Relaxed crystal structures

FeCrO4 (I-4), relaxed in r2SCAN+U:
{"group": "I-4", "cell": {"a": 5.231, "c": 8.16}, "sites": [["Fe", "2a", 0, 0, 0], ["Cr", "2c", 0, 0.5, 0.25], ["O", "8g", 0.1215, 0.2698, 0.1288]]}

CdFeO3 (R-3), relaxed in HSE06:
{"group": "R-3", "cell": {"a": 5.294, "c": 12.992}, "sites": [["Cd", "6c", 0, 0, 0.2482], ["Fe", "3a", 0, 0, 0], ["Fe", "3b", 0, 0, 0.5], ["O", "18f", 0.0139, 0.4228, 0.7481]]}

Li3FeO4 (I-42m), relaxed in r2SCAN+U:
{"group": "I-42m", "cell": {"a": 4.262, "c": 9.143}, "sites": [["Fe", "2a", 0, 0, 0], ["Li", "2b", 0, 0, 0.5], ["Li", "4d", 0, 0.5, 0.25], ["O", "8i", 0.2196, 0.2196, 0.1197]]}

Li3FeO4 (C2/m), relaxed in r2SCAN+U:
{"group": "C2/m", "cell": {"a": 9.512, "b": 2.846, "c": 4.933, "beta": 102.96}, "sites": [["Fe", "2a", 0, 0, 0], ["Li", "2d", 0, 0.5, 0.5], ["Li", "4i", 0.253, 0, 0.7265], ["O", "4i", 0.1169, 0, 0.3438], ["O", "4i", 0.6098, 0, 0.8952]]}
